Relaxed structures: Fm-3m CaF2(111) on F-43m BeS(110)

5 cells of CaF2(111) on 4 of BeS(110), with [1-21] along [1-10]; the film is strained by +3.5% and +1.4% in the plane and −2.4% along its normal. The learned potential PET-MAD placed the film on the substrate, for up to three pairs of terminations. DFT then relaxed up to 6 Å on each side of the interface, with the rest of the substrate held and the rest of the film rigid, and the same atoms of each slab alone.

The interface (44 Be, 30 Ca, 60 F and 44 S atoms), relaxed in r2SCAN+rVV10:
178
Lattice="-6.8798 0 0 -3.4399 -9.7294 0 0 0 50.4" pbc="T T F"
S -8.602 -6.14 7.219
S -5.162 -6.14 7.219
S -5.162 -1.275 7.219
S -1.722 -1.275 7.219
Be -6.882 -5.204 7.711
Be -3.442 -5.204 7.711
Be -6.882 -0.339 7.711
Be -3.442 -0.339 7.711
S -6.878 -8.509 9.027
S -3.438 -8.509 9.027
Be -8.597 -7.295 8.97
Be -5.158 -7.295 8.97
S -6.878 -3.645 9.027
S -3.438 -3.645 9.027
Be -5.158 -2.43 8.97
Be -1.718 -2.43 8.97
S -8.599 -6.088 10.725
S -5.159 -6.088 10.725
S -5.159 -1.223 10.725
S -1.72 -1.223 10.725
Be -6.879 -4.868 10.756
Be -3.439 -4.868 10.756
Be -6.879 -0.004 10.756
Be -3.439 -0.004 10.756
S -6.88 -8.513 12.449
S -3.44 -8.513 12.449
Be -8.6 -7.297 12.449
Be -5.16 -7.297 12.449
S -6.88 -3.649 12.449
S -3.44 -3.649 12.449
Be -5.16 -2.432 12.449
Be -1.72 -2.432 12.449
S -8.6 -6.081 14.169
S -5.16 -6.081 14.169
Be -6.88 -4.865 14.169
Be -3.44 -4.865 14.169
S -5.16 -1.216 14.169
S -1.72 -1.216 14.169
Be -3.44 0 14.169
Be 0 0 14.169
S -6.88 -8.513 15.889
S -3.44 -8.513 15.889
Be -8.6 -7.297 15.889
Be -5.16 -7.297 15.889
S -6.88 -3.649 15.889
S -3.44 -3.649 15.889
Be -5.16 -2.432 15.889
Be -1.72 -2.432 15.889
S -8.6 -6.081 17.609
S -5.16 -6.081 17.609
Be -6.88 -4.865 17.609
Be -3.44 -4.865 17.609
S -5.16 -1.216 17.609
S -1.72 -1.216 17.609
Be -3.44 0 17.609
Be 0 0 17.609
S -6.88 -8.513 19.329
S -3.44 -8.513 19.329
Be -8.6 -7.297 19.329
Be -5.16 -7.297 19.329
S -6.88 -3.649 19.329
S -3.44 -3.649 19.329
Be -5.16 -2.432 19.329
Be -1.72 -2.432 19.329
S -8.606 -6.084 21.046
Be -6.888 -4.867 21.023
Be -3.437 -4.859 21.037
S -5.167 -1.222 21.045
Be -3.442 -0.014 21.023
S -5.159 -6.078 21.052
S -1.718 -1.22 21.068
Be -0.002 -0.002 21.061
S -6.884 -8.521 22.702
S -3.437 -3.631 22.74
S -3.443 -8.531 22.81
Be -8.609 -7.323 22.761
Be -5.159 -7.336 22.753
S -6.893 -3.622 22.763
Be -5.147 -2.429 22.779
Be -1.748 -2.382 22.844
Be -6.88 -5.188 24.034
Be -6.931 -9.723 24.423
Be -3.456 -4.894 24.385
S -8.609 -6.098 24.491
S -5.172 -6.148 24.514
S -5.147 -1.272 24.492
Be -6.846 -0.051 24.541
S -1.742 -1.229 24.636
F -7.018 -8.723 25.584
F -3.497 -4.118 25.718
F -3.291 -9.018 25.952
F -6.628 -3.423 26.937
Ca -5.416 -8.731 27.135
Ca -8.654 -7.29 27.077
Ca -1.964 -3.074 27.084
Ca -5.1 -5.061 27.154
Ca -5.66 -1.362 27.215
F -6.546 -6.783 27.553
F -3.978 -7.055 27.757
F -1.887 -5.148 27.829
F -0.986 -1.05 27.813
F -7.788 -9.315 27.895
F -4.135 -2.921 27.887
F -5.436 -8.925 29.413
F -5.386 -5.04 29.37
F -1.937 -3.078 29.436
F -8.831 -7.179 29.468
F -5.561 -1.265 29.494
Ca -7.773 -5.137 30.053
Ca -7.724 -9.008 30.183
Ca -4.263 -7.033 30.152
Ca -4.286 -3.138 30.191
Ca -0.886 -1.195 30.197
F -10.054 -8.998 30.924
F -6.554 -7.014 30.902
F -3.132 -5.1 30.88
F -6.589 -3.206 30.918
F -3.162 -1.195 30.905
F -7.754 -8.995 32.474
F -4.314 -7.049 32.474
F -7.754 -5.103 32.474
F -4.314 -3.157 32.474
F -0.874 -1.211 32.474
Ca -10.045 -8.995 33.214
Ca -6.605 -7.049 33.214
Ca -3.165 -5.103 33.214
Ca -6.605 -3.157 33.214
Ca -3.165 -1.212 33.214
F -5.456 -8.995 33.955
F -8.895 -7.049 33.955
F -5.456 -5.103 33.955
F -2.016 -3.158 33.955
F -5.456 -1.212 33.955
F -10.047 -8.995 35.533
F -6.607 -7.049 35.533
F -3.167 -5.103 35.533
F -6.607 -3.157 35.533
F -3.167 -1.211 35.533
Ca -5.458 -8.995 36.273
Ca -8.898 -7.049 36.273
Ca -5.458 -5.103 36.273
Ca -2.018 -3.157 36.273
Ca -5.458 -1.212 36.273
F -7.749 -8.995 37.013
F -4.309 -7.049 37.013
F -7.749 -5.103 37.013
F -4.309 -3.158 37.013
F -0.869 -1.212 37.013
F -5.472 -8.996 38.593
F -8.912 -7.05 38.593
F -5.472 -5.104 38.593
F -2.032 -3.158 38.593
F -5.472 -1.212 38.593
Ca -7.768 -8.995 39.337
Ca -4.328 -7.049 39.337
Ca -7.768 -5.104 39.337
Ca -4.328 -3.158 39.337
Ca -0.888 -1.212 39.337
F -10.057 -8.995 40.083
F -6.617 -7.049 40.083
F -3.177 -5.103 40.083
F -6.617 -3.157 40.083
F -3.177 -1.211 40.083
F -7.786 -8.995 41.632
F -4.346 -7.049 41.632
F -7.786 -5.103 41.632
F -4.346 -3.157 41.632
F -0.906 -1.211 41.632
Ca -3.196 -8.996 42.386
Ca -6.636 -7.05 42.386
Ca -3.196 -5.104 42.386
Ca -6.636 -3.158 42.386
Ca -3.196 -1.212 42.386
F -5.498 -8.993 43.15
F -8.938 -7.047 43.15
F -5.498 -5.101 43.15
F -2.058 -3.155 43.15
F -5.498 -1.209 43.15

The strained slab of Fm-3m CaF2(111) alone (30 Ca and 60 F atoms), relaxed in r2SCAN+rVV10:
90
Lattice="-6.8798 0 0 -3.4399 -9.7294 0 0 0 30.24" pbc="T T F"
F -10.011 -8.988 6.712
F -6.571 -7.042 6.712
F -3.131 -5.096 6.712
F -6.571 -3.15 6.712
F -3.131 -1.204 6.712
Ca -5.436 -8.987 7.479
Ca -8.875 -7.042 7.479
Ca -5.436 -5.096 7.479
Ca -1.996 -3.15 7.479
Ca -5.436 -1.204 7.479
F -7.724 -8.988 8.229
F -4.284 -7.042 8.229
F -7.724 -5.096 8.229
F -4.284 -3.15 8.229
F -0.844 -1.204 8.229
F -5.456 -8.987 9.782
F -8.896 -7.041 9.782
F -5.456 -5.095 9.782
F -2.016 -3.149 9.782
F -5.456 -1.203 9.782
Ca -7.75 -8.985 10.527
Ca -4.31 -7.04 10.527
Ca -7.75 -5.094 10.527
Ca -4.31 -3.148 10.527
Ca -0.87 -1.202 10.527
F -10.043 -8.986 11.27
F -6.603 -7.04 11.27
F -3.163 -5.094 11.27
F -6.603 -3.148 11.27
F -3.163 -1.202 11.27
F -7.767 -8.984 12.851
F -4.327 -7.038 12.851
F -7.767 -5.093 12.851
F -4.327 -3.147 12.851
F -0.887 -1.201 12.851
Ca -3.178 -8.985 13.591
Ca -6.618 -7.039 13.591
Ca -3.178 -5.093 13.591
Ca -6.618 -3.147 13.591
Ca -3.178 -1.201 13.591
F -5.469 -8.985 14.332
F -8.909 -7.039 14.332
F -5.469 -5.093 14.332
F -2.029 -3.147 14.332
F -5.469 -1.201 14.332
F -3.18 -8.984 15.91
F -6.62 -7.038 15.91
F -3.18 -5.093 15.91
F -6.62 -3.147 15.91
F -3.18 -1.201 15.91
Ca -5.471 -8.985 16.65
Ca -8.911 -7.039 16.65
Ca -5.471 -5.093 16.65
Ca -2.031 -3.147 16.65
Ca -5.471 -1.201 16.65
F -7.762 -8.985 17.391
F -4.322 -7.039 17.391
F -7.762 -5.093 17.391
F -4.322 -3.147 17.391
F -0.882 -1.201 17.391
F -5.485 -8.985 18.97
F -8.925 -7.039 18.97
F -5.485 -5.093 18.97
F -2.045 -3.148 18.97
F -5.485 -1.202 18.97
Ca -7.781 -8.985 19.714
Ca -4.341 -7.039 19.714
Ca -7.781 -5.093 19.714
Ca -4.341 -3.147 19.714
Ca -0.901 -1.201 19.714
F -3.19 -8.984 20.461
F -6.63 -7.038 20.461
F -3.19 -5.092 20.461
F -6.63 -3.147 20.461
F -3.19 -1.201 20.461
F -7.799 -8.984 22.009
F -4.359 -7.038 22.009
F -7.799 -5.092 22.009
F -4.359 -3.146 22.009
F -0.919 -1.2 22.009
Ca -3.21 -8.985 22.763
Ca -6.649 -7.039 22.763
Ca -3.21 -5.093 22.763
Ca -6.649 -3.147 22.763
Ca -3.21 -1.201 22.763
F -5.511 -8.982 23.528
F -8.951 -7.036 23.528
F -5.511 -5.09 23.528
F -2.071 -3.144 23.528
F -5.511 -1.199 23.528
